Relaxed structures from a DFT study of AlCl adsorbed on Al-terminated RuAl(100)

They can include metastable forms and reference structures, such as a clean host or a free molecule. Learned potentials proposed many of the starting structures, and made any amorphous part.

A slab (Al49ClRu36), relaxed in rev-vdW-DF2 with the first 48 atoms held:
86
Lattice="10.7907 0 0 -4.1503 9.9606 0 0 0 25" pbc="T T F"
Al 0 0 6
Al 4.15 0.83 6
Al 8.3 1.66 6
Al 1.66 2.49 6
Al 5.81 3.32 6
Al -0.83 4.15 6
Al 3.32 4.98 6
Al 7.471 5.81 6
Al 0.83 6.64 6
Al 4.98 7.471 6
Al -1.66 8.3 6
Al 2.49 9.131 6
Ru 2.075 0.415 7.496
Ru 6.225 1.245 7.496
Ru -0.415 2.075 7.496
Ru 3.735 2.905 7.496
Ru 7.886 3.735 7.496
Ru 1.245 4.565 7.496
Ru 5.395 5.395 7.496
Ru -1.245 6.225 7.496
Ru 2.905 7.056 7.496
Ru 7.055 7.886 7.496
Ru 0.415 8.716 7.496
Ru 4.565 9.546 7.496
Al 0 0 8.993
Al 4.15 0.83 8.993
Al 8.3 1.66 8.993
Al 1.66 2.49 8.993
Al 5.81 3.32 8.993
Al -0.83 4.15 8.993
Al 3.32 4.98 8.993
Al 7.471 5.81 8.993
Al 0.83 6.64 8.993
Al 4.98 7.471 8.993
Al -1.66 8.3 8.993
Al 2.49 9.131 8.993
Ru 2.075 0.415 10.489
Ru 6.225 1.245 10.489
Ru -0.415 2.075 10.489
Ru 3.735 2.905 10.489
Ru 7.886 3.735 10.489
Ru 1.245 4.565 10.489
Ru 5.395 5.395 10.489
Ru -1.245 6.225 10.489
Ru 2.905 7.056 10.489
Ru 7.055 7.886 10.489
Ru 0.415 8.716 10.489
Ru 4.565 9.546 10.489
Al 4.15 0.825 11.972
Al 8.302 1.662 11.96
Al 1.657 2.489 11.971
Al 5.807 3.325 11.966
Al -0.822 4.154 11.974
Al 3.319 4.984 11.969
Al 7.474 5.816 11.981
Al 0.833 6.64 11.977
Al 4.989 7.473 11.977
Al -1.664 8.301 11.981
Al 2.471 9.127 11.97
Al -4.145 9.952 11.974
Ru 2.07 0.406 13.525
Ru 6.225 1.253 13.539
Ru -0.417 2.065 13.542
Ru 3.737 2.91 13.519
Ru 7.888 3.73 13.505
Ru 1.255 4.562 13.544
Ru 5.402 5.418 13.508
Ru -1.25 6.24 13.533
Ru 2.917 7.061 13.543
Ru 7.073 7.875 13.537
Ru 0.392 8.709 13.548
Ru 4.553 9.551 13.492
Al 4.137 0.835 14.786
Al 8.301 1.66 14.793
Al 1.669 2.471 14.794
Al 5.81 3.352 14.784
Al -0.836 4.162 14.784
Al 3.347 4.983 14.798
Al 0.827 6.64 14.796
Al 2.474 9.133 14.785
Al 6.624 9.925 14.806
Al 7.487 5.753 14.894
Al 4.976 7.51 14.872
Al -1.662 8.32 14.935
Al 6.837 7.368 16.881
Cl -1.856 8.505 17.305

A slab (Al49ClRu36), relaxed in rev-vdW-DF2 with the first 48 atoms held:
86
Lattice="10.7907 0 0 -4.1503 9.9606 0 0 0 25" pbc="T T F"
Al 0 0 6
Al 4.15 0.83 6
Al 8.3 1.66 6
Al 1.66 2.49 6
Al 5.81 3.32 6
Al -0.83 4.15 6
Al 3.32 4.98 6
Al 7.471 5.81 6
Al 0.83 6.64 6
Al 4.98 7.471 6
Al -1.66 8.3 6
Al 2.49 9.131 6
Ru 2.075 0.415 7.496
Ru 6.225 1.245 7.496
Ru -0.415 2.075 7.496
Ru 3.735 2.905 7.496
Ru 7.886 3.735 7.496
Ru 1.245 4.565 7.496
Ru 5.395 5.395 7.496
Ru -1.245 6.225 7.496
Ru 2.905 7.056 7.496
Ru 7.055 7.886 7.496
Ru 0.415 8.716 7.496
Ru 4.565 9.546 7.496
Al 0 0 8.993
Al 4.15 0.83 8.993
Al 8.3 1.66 8.993
Al 1.66 2.49 8.993
Al 5.81 3.32 8.993
Al -0.83 4.15 8.993
Al 3.32 4.98 8.993
Al 7.471 5.81 8.993
Al 0.83 6.64 8.993
Al 4.98 7.471 8.993
Al -1.66 8.3 8.993
Al 2.49 9.131 8.993
Ru 2.075 0.415 10.489
Ru 6.225 1.245 10.489
Ru -0.415 2.075 10.489
Ru 3.735 2.905 10.489
Ru 7.886 3.735 10.489
Ru 1.245 4.565 10.489
Ru 5.395 5.395 10.489
Ru -1.245 6.225 10.489
Ru 2.905 7.056 10.489
Ru 7.055 7.886 10.489
Ru 0.415 8.716 10.489
Ru 4.565 9.546 10.489
Al -0.003 0.009 11.964
Al 4.144 0.838 11.969
Al 8.304 1.661 11.969
Al 1.663 2.495 11.974
Al 5.809 3.321 11.983
Al -0.822 4.154 11.973
Al 3.318 4.982 11.983
Al 7.461 5.807 11.979
Al 0.826 6.636 11.974
Al 4.976 7.461 11.974
Al -1.652 8.301 11.964
Al 2.495 9.123 11.965
Ru 2.073 0.414 13.534
Ru 6.23 1.233 13.509
Ru -0.414 2.076 13.527
Ru 3.737 2.926 13.536
Ru 7.879 3.75 13.509
Ru 5.383 5.375 13.534
Ru -1.26 6.226 13.542
Ru 2.908 7.05 13.522
Ru 7.058 7.893 13.49
Ru 0.415 8.722 13.527
Ru 4.569 9.541 13.546
Ru 1.256 4.57 13.56
Al 4.154 0.849 14.782
Al 8.293 1.684 14.785
Al 1.666 2.493 14.795
Al -0.843 4.147 14.794
Al 0.832 6.65 14.788
Al 5.003 7.443 14.799
Al -1.663 8.303 14.789
Al 2.492 9.113 14.792
Al 6.641 9.957 14.793
Al 5.822 3.259 14.891
Al 3.313 5.005 14.933
Al 7.455 5.845 14.872
Al 5.812 4.981 16.893
Cl 3.43 5.256 17.299
